Relaxed structures: P6/mmm AlB2(0001) on Pnma TiSi(110)

10 cells of AlB2(0001) on 2 of TiSi(110), with [1-100] along [001]; the film is strained by −0.4% and −3.6% in the plane and +0.4% along its normal. The learned potential PET-MAD placed the film on the substrate, for up to three pairs of terminations. DFT then relaxed up to 6 Å on each side of the interface, with the rest of the substrate held and the rest of the film rigid, and the same atoms of each slab alone.

The interface (40 Al, 80 B, 32 Si and 32 Ti atoms), relaxed in r2SCAN+rVV10:
184
Lattice="4.9881 0 0 0 14.8865 0 0 0 38.4" pbc="T T F"
Ti 1.946 5.649 6.895
Ti 1.946 13.092 6.895
Si 4.44 4.837 6.966
Si 4.44 12.28 6.966
Si 1.782 0.674 7.191
Si 1.782 8.117 7.191
Ti 4.365 7.326 7.845
Ti 4.365 14.769 7.845
Ti 0.637 2.788 8.271
Ti 0.637 10.232 8.271
Si 3.182 2.089 8.441
Si 3.182 9.532 8.441
Si 0.682 5.229 8.954
Si 0.682 12.672 8.954
Ti 3.116 4.489 9.328
Ti 3.116 11.932 9.328
Ti 1.85 7.371 9.773
Ti 1.85 14.814 9.773
Si 4.242 6.614 10.236
Si 4.242 14.057 10.236
Si 1.804 2.362 10.47
Si 1.804 9.805 10.47
Ti 4.354 1.622 10.874
Ti 4.354 9.065 10.874
Ti 0.635 4.475 11.38
Ti 0.635 11.918 11.38
Si 3.214 3.738 11.777
Si 3.214 11.181 11.777
Si 0.722 6.939 12.047
Si 0.722 14.382 12.047
Ti 3.133 6.191 12.464
Ti 3.133 13.634 12.464
Ti 1.855 1.627 12.935
Ti 1.855 9.07 12.935
Si 4.289 0.89 13.359
Si 4.266 8.312 13.358
Si 1.785 4.096 13.649
Si 1.778 11.559 13.608
Ti 4.358 10.804 13.992
Ti 4.362 3.361 14.05
Ti 0.618 6.211 14.541
Ti 0.632 13.675 14.533
Si 3.188 12.944 14.927
Si 3.183 5.491 14.973
Si 0.728 8.658 15.216
Si 0.745 1.214 15.29
Ti 3.169 0.523 15.64
Ti 3.122 7.954 15.693
Ti 1.867 10.827 16.01
Ti 1.905 3.371 16.112
Si 4.299 10.108 16.372
Si 4.358 2.688 16.494
Si 1.724 5.807 16.897
Si 1.759 13.21 16.868
Ti 4.323 12.53 17.166
Ti 4.291 5.126 17.266
Ti 0.503 7.986 17.725
Ti 0.654 0.489 18.084
Si 3.207 14.523 18.096
Si 0.685 10.593 18.241
Si 3.011 7.291 18.263
Ti 3.133 2.059 18.481
Si 0.857 3.359 18.47
Ti 3.146 10.151 18.523
B 4.87 4.737 19.839
B 4.071 6.239 19.798
B 4.821 13.669 19.756
B 2.314 0.308 19.936
B 3.999 12.15 19.89
B 1.508 13.667 19.887
B 4.023 0.328 19.967
B 2.382 6.218 20.025
B 1.55 7.742 20.023
B 2.345 12.164 19.995
B 1.514 1.784 20.093
B 4.83 1.803 20.074
B 1.545 4.753 20.094
B 4.882 7.742 20.075
B 2.351 3.279 20.195
B 4.014 3.28 20.173
B 1.544 10.673 20.15
B 4.827 10.664 20.16
B 4.023 9.194 20.333
B 2.37 9.2 20.356
Al 0.704 6.23 21.503
Al 0.681 12.257 21.501
Al 3.176 13.675 21.476
Al 0.688 0.238 21.559
Al 3.194 4.768 21.582
Al 3.201 7.662 21.63
Al 3.188 1.758 21.659
Al 0.682 3.273 21.662
Al 0.697 9.198 21.702
Al 3.181 10.753 21.687
B 2.349 0.289 23.246
B 4.844 4.75 23.246
B 4.026 6.245 23.229
B 4.026 12.201 23.248
B 1.532 13.689 23.226
B 4.843 13.69 23.21
B 4.024 0.288 23.258
B 1.524 1.778 23.29
B 4.846 1.774 23.281
B 2.352 3.269 23.311
B 4.022 3.264 23.306
B 1.533 4.755 23.255
B 2.345 6.247 23.255
B 1.531 7.734 23.292
B 4.842 7.733 23.3
B 4.021 9.221 23.348
B 1.528 10.712 23.312
B 4.848 10.71 23.3
B 2.348 12.203 23.266
B 2.353 9.222 23.355
Al 0.694 0.294 24.884
Al 3.188 1.783 24.884
Al 0.694 3.272 24.884
Al 3.188 4.76 24.884
Al 0.694 6.249 24.884
Al 3.188 7.738 24.884
Al 0.694 9.226 24.884
Al 3.188 10.715 24.884
Al 0.694 12.204 24.884
Al 3.188 13.692 24.884
B 2.351 0.296 26.524
B 4.024 0.295 26.523
B 1.53 1.784 26.523
B 4.845 1.784 26.524
B 2.351 3.273 26.524
B 4.024 3.273 26.523
B 1.53 4.761 26.523
B 4.845 4.762 26.524
B 4.024 6.25 26.523
B 2.351 6.25 26.524
B 1.53 7.739 26.523
B 4.845 7.739 26.524
B 2.351 9.227 26.524
B 4.024 9.227 26.523
B 1.53 10.716 26.523
B 4.845 10.716 26.524
B 2.351 12.205 26.524
B 4.024 12.205 26.523
B 1.53 13.693 26.523
B 4.845 13.693 26.524
Al 0.692 0.297 28.151
Al 3.186 1.786 28.151
Al 0.692 3.274 28.151
Al 3.186 4.763 28.151
Al 0.692 6.252 28.151
Al 3.186 7.74 28.151
Al 0.692 9.229 28.151
Al 3.186 10.718 28.151
Al 0.692 12.206 28.151
Al 3.186 13.695 28.151
B 2.354 0.295 29.746
B 4.026 0.295 29.746
B 1.532 1.784 29.746
B 4.848 1.783 29.746
B 2.354 3.272 29.746
B 4.026 3.272 29.746
B 1.532 4.761 29.746
B 4.848 4.761 29.746
B 2.354 6.249 29.746
B 4.026 6.25 29.746
B 1.532 7.738 29.746
B 4.848 7.738 29.746
B 2.354 9.227 29.746
B 4.026 9.227 29.746
B 1.532 10.716 29.746
B 4.848 10.715 29.746
B 2.354 12.204 29.746
B 4.026 12.204 29.746
B 1.532 13.693 29.746
B 4.848 13.693 29.746
Al 0.696 0.298 31.548
Al 3.19 1.787 31.548
Al 0.696 3.276 31.548
Al 3.19 4.764 31.548
Al 0.696 6.253 31.548
Al 3.19 7.742 31.548
Al 0.696 9.23 31.548
Al 3.19 10.719 31.548
Al 0.696 12.208 31.548
Al 3.19 13.696 31.548

The strained slab of P6/mmm AlB2(0001) alone (40 Al and 80 B atoms), relaxed in r2SCAN+rVV10:
120
Lattice="4.9881 0 0 0 14.8865 0 0 0 25.6" pbc="T T F"
B 2.375 0.398 7.065
B 4.045 0.397 7.065
B 1.55 1.886 7.065
B 4.868 1.886 7.065
B 2.375 3.374 7.065
B 4.045 3.374 7.065
B 1.551 4.863 7.065
B 4.868 4.863 7.065
B 2.374 6.352 7.065
B 4.044 6.352 7.065
B 1.551 7.841 7.065
B 4.869 7.84 7.065
B 2.375 9.329 7.065
B 4.045 9.329 7.065
B 1.55 10.817 7.065
B 4.868 10.818 7.065
B 2.374 12.306 7.065
B 4.045 12.307 7.065
B 1.552 13.795 7.065
B 4.869 13.795 7.065
Al 0.715 0.397 8.562
Al 3.209 1.886 8.562
Al 0.715 3.375 8.562
Al 3.209 4.863 8.562
Al 0.715 6.352 8.562
Al 3.209 7.841 8.562
Al 0.715 9.329 8.562
Al 3.209 10.818 8.562
Al 0.715 12.307 8.562
Al 3.209 13.795 8.562
B 2.373 0.4 10.304
B 4.044 0.401 10.303
B 1.551 1.889 10.303
B 4.868 1.889 10.304
B 2.374 3.378 10.304
B 4.045 3.378 10.303
B 1.551 4.866 10.303
B 4.868 4.867 10.304
B 2.373 6.355 10.304
B 4.044 6.355 10.303
B 1.551 7.844 10.303
B 4.868 7.843 10.304
B 2.374 9.333 10.304
B 4.045 9.332 10.303
B 1.55 10.821 10.303
B 4.867 10.821 10.304
B 2.374 12.309 10.304
B 4.045 12.31 10.303
B 1.551 13.798 10.303
B 4.868 13.799 10.304
Al 0.714 0.402 11.895
Al 3.208 1.891 11.895
Al 0.714 3.379 11.895
Al 3.208 4.868 11.895
Al 0.714 6.356 11.895
Al 3.208 7.845 11.895
Al 0.714 9.334 11.895
Al 3.208 10.823 11.895
Al 0.714 12.311 11.895
Al 3.208 13.8 11.895
B 2.37 0.403 13.535
B 4.043 0.403 13.534
B 1.549 1.892 13.534
B 4.865 1.892 13.535
B 2.37 3.38 13.535
B 4.043 3.38 13.534
B 1.549 4.869 13.534
B 4.865 4.869 13.535
B 2.37 6.358 13.535
B 4.043 6.357 13.534
B 1.549 7.846 13.534
B 4.865 7.846 13.535
B 2.37 9.335 13.535
B 4.043 9.335 13.534
B 1.549 10.823 13.534
B 4.865 10.824 13.535
B 2.37 12.312 13.535
B 4.043 12.312 13.534
B 1.549 13.801 13.534
B 4.865 13.801 13.535
Al 0.711 0.405 15.162
Al 3.205 1.893 15.162
Al 0.711 3.382 15.162
Al 3.205 4.87 15.162
Al 0.711 6.359 15.162
Al 3.205 7.848 15.162
Al 0.711 9.336 15.162
Al 3.205 10.825 15.162
Al 0.711 12.314 15.162
Al 3.205 13.802 15.162
B 2.374 0.402 16.756
B 4.046 0.403 16.756
B 1.552 1.891 16.756
B 4.868 1.891 16.756
B 2.374 3.38 16.756
B 4.046 3.38 16.756
B 1.552 4.869 16.756
B 4.868 4.868 16.756
B 2.374 6.357 16.756
B 4.046 6.357 16.756
B 1.552 7.846 16.756
B 4.868 7.846 16.756
B 2.374 9.334 16.756
B 4.046 9.335 16.756
B 1.552 10.823 16.756
B 4.868 10.823 16.756
B 2.374 12.312 16.756
B 4.046 12.312 16.756
B 1.552 13.801 16.756
B 4.868 13.8 16.756
Al 0.716 0.406 18.559
Al 3.21 1.895 18.559
Al 0.716 3.383 18.559
Al 3.21 4.872 18.559
Al 0.716 6.361 18.559
Al 3.21 7.849 18.559
Al 0.716 9.338 18.559
Al 3.21 10.826 18.559
Al 0.716 12.315 18.559
Al 3.21 13.804 18.559

The interface (40 Al, 80 B, 32 Si and 32 Ti atoms), relaxed in r2SCAN+rVV10:
184
Lattice="4.9881 0 0 0 14.8865 0 0 0 38.4" pbc="T T F"
Si 1.836 0.611 6.673
Si 1.836 8.054 6.673
Ti 4.349 0.014 7.29
Ti 4.349 7.457 7.29
Ti 0.602 2.746 7.791
Ti 0.602 10.189 7.791
Si 3.133 2.145 7.874
Si 3.133 9.588 7.874
Si 0.633 5.261 8.144
Si 0.633 12.705 8.144
Ti 3.092 4.509 8.803
Ti 3.092 11.953 8.803
Ti 1.853 7.362 9.201
Ti 1.853 14.805 9.201
Si 4.268 6.593 9.621
Si 4.268 14.037 9.621
Si 1.816 2.371 9.925
Si 1.816 9.814 9.925
Ti 4.36 1.622 10.299
Ti 4.36 9.065 10.299
Ti 0.645 4.509 10.74
Ti 0.645 11.952 10.74
Si 3.232 3.751 11.207
Si 3.232 11.195 11.207
Si 0.725 6.955 11.473
Si 0.725 14.399 11.473
Ti 3.129 6.202 11.894
Ti 3.129 13.646 11.894
Ti 1.855 1.627 12.345
Ti 1.855 9.07 12.345
Si 4.266 0.879 12.762
Si 4.266 8.322 12.762
Si 1.772 4.101 13.041
Si 1.772 11.544 13.041
Ti 4.349 3.353 13.459
Ti 4.349 10.796 13.459
Ti 0.612 6.221 13.915
Ti 0.641 13.678 13.906
Si 3.163 5.511 14.324
Si 3.225 12.925 14.303
Si 0.74 1.27 14.618
Si 0.725 8.646 14.718
Ti 3.154 0.503 15.032
Ti 3.167 7.95 15.116
Ti 1.861 3.438 15.513
Ti 1.884 10.834 15.533
Si 4.287 2.627 15.919
Si 4.302 10.052 15.98
Si 1.824 13.339 16.125
Si 1.747 5.984 16.246
Ti 4.346 5.165 16.472
Ti 4.391 12.547 16.531
Ti 0.685 0.491 17.066
Si 3.242 14.664 17.552
Si 0.713 2.862 17.828
Si 3.144 7.185 17.791
Ti 0.611 7.968 17.848
Si 0.683 10.493 17.926
Ti 3.077 9.74 18.22
Ti 3.171 2.186 18.25
Ti 1.816 12.7 18.503
Ti 1.902 5 18.607
Si 4.35 4.525 18.733
Si 4.307 12.446 18.959
B 3.715 7.97 20.011
B 1.223 9.427 20.01
B 1.188 0.471 20.199
B 2.867 0.504 20.229
B 0.355 1.963 20.173
B 0.393 7.945 20.209
B 1.202 3.466 20.344
B 2.864 3.488 20.324
B 1.198 6.465 20.285
B 2.863 6.473 20.271
B 2.875 9.442 20.344
B 0.39 10.943 20.255
B 3.688 10.93 20.342
B 0.371 13.86 20.287
B 3.694 1.987 20.406
B 0.384 4.972 20.425
B 3.664 13.887 20.371
B 3.652 5.007 20.503
B 2.845 12.409 20.538
B 1.199 12.386 20.588
Al 2.041 7.955 21.729
Al 4.56 9.374 21.728
Al 4.539 0.519 21.781
Al 2.019 1.958 21.8
Al 4.536 6.531 21.806
Al 4.529 3.451 21.889
Al 2.018 4.986 21.921
Al 2.052 10.856 21.896
Al 2.014 13.963 21.873
Al 4.528 12.419 21.972
B 1.195 0.503 23.51
B 2.871 0.506 23.502
B 0.37 1.991 23.49
B 3.686 1.99 23.543
B 1.196 3.482 23.532
B 2.867 3.477 23.541
B 3.69 4.97 23.544
B 1.196 6.459 23.515
B 2.872 6.456 23.519
B 0.384 7.947 23.475
B 3.692 7.951 23.462
B 1.201 9.436 23.476
B 2.876 9.438 23.529
B 0.375 10.927 23.526
B 3.691 10.925 23.542
B 0.375 13.903 23.545
B 3.689 13.903 23.535
B 0.371 4.969 23.557
B 1.198 12.415 23.583
B 2.867 12.416 23.575
Al 4.525 0.503 25.128
Al 2.031 1.992 25.128
Al 4.525 3.481 25.128
Al 2.031 4.969 25.128
Al 4.525 6.458 25.128
Al 2.031 7.947 25.128
Al 4.525 9.435 25.128
Al 2.031 10.924 25.128
Al 4.525 12.413 25.128
Al 2.031 13.901 25.128
B 1.194 0.505 26.768
B 2.866 0.504 26.767
B 0.372 1.993 26.767
B 3.688 1.993 26.768
B 1.194 3.482 26.768
B 2.866 3.482 26.767
B 0.372 4.97 26.767
B 3.688 4.971 26.768
B 1.194 6.459 26.768
B 2.866 6.459 26.767
B 0.372 7.948 26.767
B 3.688 7.948 26.768
B 1.194 9.437 26.768
B 2.866 9.436 26.767
B 0.372 10.925 26.767
B 3.688 10.925 26.768
B 1.194 12.414 26.768
B 2.866 12.414 26.767
B 0.372 13.902 26.767
B 3.688 13.903 26.768
Al 4.522 0.506 28.395
Al 2.029 1.995 28.395
Al 4.522 3.483 28.395
Al 2.029 4.972 28.395
Al 4.522 6.461 28.395
Al 2.029 7.949 28.395
Al 4.522 9.438 28.395
Al 2.029 10.927 28.395
Al 4.522 12.415 28.395
Al 2.029 13.904 28.395
B 1.197 0.504 29.989
B 2.869 0.504 29.989
B 0.375 1.993 29.989
B 3.691 1.992 29.989
B 1.197 3.481 29.989
B 2.869 3.481 29.989
B 0.375 4.97 29.989
B 3.691 4.97 29.989
B 1.197 6.459 29.989
B 2.869 6.459 29.989
B 0.375 7.947 29.989
B 3.691 7.947 29.989
B 1.197 9.436 29.989
B 2.869 9.436 29.989
B 0.375 10.925 29.989
B 3.691 10.924 29.989
B 1.197 12.413 29.989
B 2.869 12.413 29.989
B 0.375 13.902 29.989
B 3.691 13.902 29.989
Al 4.527 0.508 31.792
Al 2.033 1.996 31.792
Al 4.527 3.485 31.792
Al 2.033 4.973 31.792
Al 4.527 6.462 31.792
Al 2.033 7.951 31.792
Al 4.527 9.439 31.792
Al 2.033 10.928 31.792
Al 4.527 12.417 31.792
Al 2.033 13.905 31.792

The interface (40 Al, 80 B, 32 Si and 32 Ti atoms), relaxed in r2SCAN+rVV10:
184
Lattice="4.9881 0 0 0 14.8865 0 0 0 38.4" pbc="T T F"
Ti 1.946 5.649 6.796
Ti 1.946 13.092 6.796
Si 4.44 4.837 6.867
Si 4.44 12.28 6.867
Si 1.782 0.674 7.091
Si 1.782 8.117 7.091
Ti 4.365 7.326 7.745
Ti 4.365 14.769 7.745
Ti 0.637 2.788 8.172
Ti 0.637 10.232 8.172
Si 3.182 2.089 8.342
Si 3.182 9.532 8.342
Si 0.682 5.229 8.855
Si 0.682 12.672 8.855
Ti 3.116 4.489 9.229
Ti 3.116 11.932 9.229
Ti 1.85 7.371 9.674
Ti 1.85 14.814 9.674
Si 4.242 6.614 10.137
Si 4.242 14.057 10.137
Si 1.804 2.362 10.37
Si 1.804 9.805 10.37
Ti 4.354 1.622 10.775
Ti 4.354 9.065 10.775
Ti 0.635 4.475 11.281
Ti 0.635 11.918 11.281
Si 3.214 3.738 11.678
Si 3.214 11.181 11.678
Si 0.722 6.939 11.948
Si 0.722 14.382 11.948
Ti 3.133 6.191 12.365
Ti 3.133 13.634 12.365
Ti 1.855 1.627 12.835
Ti 1.855 9.07 12.835
Si 4.28 0.876 13.27
Si 4.278 8.318 13.254
Si 1.769 11.543 13.519
Si 1.798 4.095 13.562
Ti 4.372 3.352 13.925
Ti 4.356 10.797 13.907
Ti 0.641 6.221 14.416
Ti 0.624 13.667 14.434
Si 3.174 12.935 14.8
Si 3.242 5.471 14.887
Si 0.737 8.653 15.137
Si 0.751 1.223 15.156
Ti 3.15 0.483 15.584
Ti 3.154 7.947 15.56
Ti 1.866 10.808 15.938
Ti 1.858 3.431 16.061
Si 4.308 2.68 16.337
Si 4.315 10.107 16.313
Si 1.758 5.966 16.707
Si 1.798 13.18 16.782
Ti 4.343 12.553 16.961
Ti 4.368 5.123 17.301
Ti 0.625 0.389 17.681
Ti 0.613 8.118 17.756
Si 3.191 7.327 18.131
Si 3.186 14.523 18.149
Si 0.602 10.699 18.274
Ti 3.08 2.186 18.372
Si 0.59 2.836 18.354
Ti 3.011 9.877 18.355
Al 2.033 4.813 18.898
Al 4.191 12.393 19.796
Al 4.876 6.377 19.915
Al 1.649 14.201 20.215
Al 4.285 0.813 20.319
Al 4.181 3.757 20.334
Al 1.929 8.139 20.317
Al 4.401 9.475 20.419
Al 1.893 11.09 20.456
Al 1.834 2.291 20.568
B 0.131 5.217 21.919
B 3.439 5.224 21.948
B 0.137 11.164 21.943
B 0.946 12.664 21.876
B 2.635 12.67 21.883
B 3.442 14.163 21.876
B 0.944 0.751 22.022
B 0.941 3.727 22.016
B 0.963 6.701 21.953
B 2.639 6.712 21.951
B 3.461 8.2 22.044
B 0.971 9.676 22.049
B 0.118 14.151 21.954
B 2.616 0.751 22.055
B 0.112 2.231 22.052
B 2.62 3.735 22.06
B 0.141 8.192 22.06
B 2.643 9.697 22.12
B 3.462 11.174 22.05
B 3.44 2.236 22.154
Al 1.782 5.239 23.517
Al 4.279 6.687 23.535
Al 4.29 12.675 23.522
Al 4.278 0.724 23.613
Al 1.78 2.254 23.647
Al 4.275 3.753 23.602
Al 1.792 8.171 23.601
Al 4.29 9.691 23.63
Al 1.795 11.199 23.604
Al 1.782 14.127 23.556
B 0.949 0.748 25.231
B 2.621 0.748 25.23
B 0.127 2.236 25.23
B 3.443 2.237 25.231
B 0.949 3.725 25.231
B 2.621 3.725 25.23
B 0.127 5.214 25.23
B 3.443 5.214 25.231
B 0.949 6.703 25.231
B 2.621 6.702 25.23
B 0.127 8.191 25.23
B 3.443 8.191 25.231
B 0.949 9.68 25.231
B 2.621 9.68 25.23
B 0.127 11.168 25.23
B 3.443 11.169 25.231
B 0.949 12.657 25.231
B 2.621 12.657 25.23
B 0.127 14.146 25.23
B 3.443 14.146 25.231
Al 4.28 0.747 26.869
Al 1.786 2.235 26.869
Al 4.28 3.724 26.869
Al 1.786 5.213 26.869
Al 4.28 6.701 26.869
Al 1.786 8.19 26.869
Al 4.28 9.679 26.869
Al 1.786 11.167 26.869
Al 4.28 12.656 26.869
Al 1.786 14.145 26.869
B 0.954 0.747 28.471
B 2.628 0.746 28.47
B 0.134 2.235 28.47
B 3.448 2.236 28.471
B 0.954 3.725 28.471
B 2.628 3.724 28.47
B 0.134 5.212 28.47
B 3.448 5.213 28.471
B 0.954 6.702 28.471
B 2.628 6.701 28.47
B 0.134 8.19 28.47
B 3.448 8.19 28.471
B 0.954 9.679 28.471
B 2.628 9.678 28.47
B 0.134 11.167 28.47
B 3.448 11.168 28.471
B 0.954 12.656 28.471
B 2.628 12.656 28.47
B 0.134 14.144 28.47
B 3.448 14.145 28.471
Al 4.285 0.749 30.208
Al 1.791 2.238 30.208
Al 4.285 3.726 30.208
Al 1.791 5.215 30.208
Al 4.285 6.704 30.208
Al 1.791 8.192 30.208
Al 4.285 9.681 30.208
Al 1.791 11.17 30.208
Al 4.285 12.658 30.208
Al 1.791 14.147 30.208
B 0.96 0.751 31.721
B 2.629 0.75 31.723
B 0.135 2.239 31.723
B 3.454 2.239 31.721
B 0.96 3.728 31.721
B 2.629 3.728 31.723
B 0.135 5.216 31.723
B 3.454 5.216 31.721
B 0.96 6.705 31.721
B 2.629 6.705 31.723
B 0.135 8.194 31.723
B 3.454 8.194 31.721
B 0.96 9.682 31.721
B 2.629 9.682 31.723
B 0.135 11.171 31.723
B 3.454 11.171 31.721
B 0.96 12.66 31.721
B 2.629 12.66 31.723
B 0.135 14.148 31.723
B 3.454 14.148 31.721

The strained slab of P6/mmm AlB2(0001) alone (40 Al and 80 B atoms), relaxed in r2SCAN+rVV10:
120
Lattice="4.9881 0 0 0 14.8865 0 0 0 25.6" pbc="T T F"
Al 4.314 0.665 7.09
Al 1.821 2.153 7.09
Al 4.314 3.642 7.09
Al 1.82 5.131 7.09
Al 4.314 6.619 7.09
Al 1.821 8.108 7.09
Al 4.314 9.597 7.09
Al 1.82 11.085 7.09
Al 4.314 12.574 7.09
Al 1.82 14.063 7.09
B 0.985 0.662 8.837
B 2.656 0.663 8.837
B 0.163 2.151 8.837
B 3.479 2.151 8.837
B 0.985 3.64 8.837
B 2.657 3.64 8.837
B 0.162 5.128 8.837
B 3.478 5.129 8.837
B 0.984 6.617 8.837
B 2.656 6.618 8.837
B 0.163 8.106 8.837
B 3.479 8.106 8.837
B 0.985 9.595 8.837
B 2.657 9.594 8.837
B 0.162 11.083 8.837
B 3.479 11.083 8.837
B 0.984 12.572 8.837
B 2.656 12.572 8.837
B 0.162 14.061 8.837
B 3.478 14.06 8.837
Al 4.314 0.662 10.436
Al 1.82 2.151 10.436
Al 4.314 3.64 10.436
Al 1.82 5.128 10.436
Al 4.314 6.617 10.436
Al 1.82 8.106 10.436
Al 4.314 9.594 10.436
Al 1.82 11.083 10.436
Al 4.314 12.572 10.436
Al 1.82 14.06 10.436
B 0.983 0.662 12.068
B 2.656 0.662 12.067
B 0.162 2.15 12.067
B 3.477 2.151 12.068
B 0.983 3.639 12.068
B 2.656 3.639 12.067
B 0.162 5.128 12.067
B 3.477 5.128 12.068
B 0.983 6.617 12.068
B 2.656 6.616 12.067
B 0.162 8.105 12.067
B 3.477 8.105 12.068
B 0.983 9.594 12.068
B 2.656 9.594 12.067
B 0.162 11.082 12.067
B 3.477 11.082 12.068
B 0.983 12.571 12.068
B 2.656 12.571 12.067
B 0.162 14.059 12.067
B 3.477 14.06 12.068
Al 4.314 0.661 13.707
Al 1.82 2.149 13.707
Al 4.314 3.638 13.707
Al 1.82 5.127 13.707
Al 4.314 6.615 13.707
Al 1.82 8.104 13.707
Al 4.314 9.593 13.707
Al 1.82 11.081 13.707
Al 4.314 12.57 13.707
Al 1.82 14.059 13.707
B 0.989 0.661 15.308
B 2.663 0.66 15.307
B 0.169 2.149 15.307
B 3.483 2.15 15.308
B 0.989 3.638 15.308
B 2.663 3.638 15.307
B 0.169 5.126 15.307
B 3.483 5.127 15.308
B 0.989 6.616 15.308
B 2.663 6.615 15.307
B 0.169 8.104 15.307
B 3.483 8.104 15.308
B 0.989 9.593 15.308
B 2.663 9.592 15.307
B 0.169 11.081 15.307
B 3.483 11.082 15.308
B 0.989 12.57 15.308
B 2.663 12.57 15.307
B 0.169 14.058 15.307
B 3.483 14.059 15.308
Al 4.319 0.663 17.045
Al 1.825 2.152 17.045
Al 4.319 3.64 17.045
Al 1.825 5.129 17.045
Al 4.319 6.618 17.045
Al 1.825 8.106 17.045
Al 4.319 9.595 17.045
Al 1.825 11.084 17.045
Al 4.319 12.572 17.045
Al 1.825 14.061 17.045
B 0.994 0.664 18.559
B 2.663 0.664 18.561
B 0.169 2.153 18.561
B 3.488 2.153 18.559
B 0.994 3.642 18.559
B 2.663 3.642 18.561
B 0.169 5.13 18.561
B 3.488 5.13 18.559
B 0.994 6.619 18.559
B 2.663 6.619 18.561
B 0.169 8.108 18.561
B 3.488 8.108 18.559
B 0.994 9.596 18.559
B 2.663 9.596 18.561
B 0.169 11.085 18.561
B 3.488 11.085 18.559
B 0.994 12.574 18.559
B 2.663 12.573 18.561
B 0.169 14.062 18.561
B 3.488 14.062 18.559
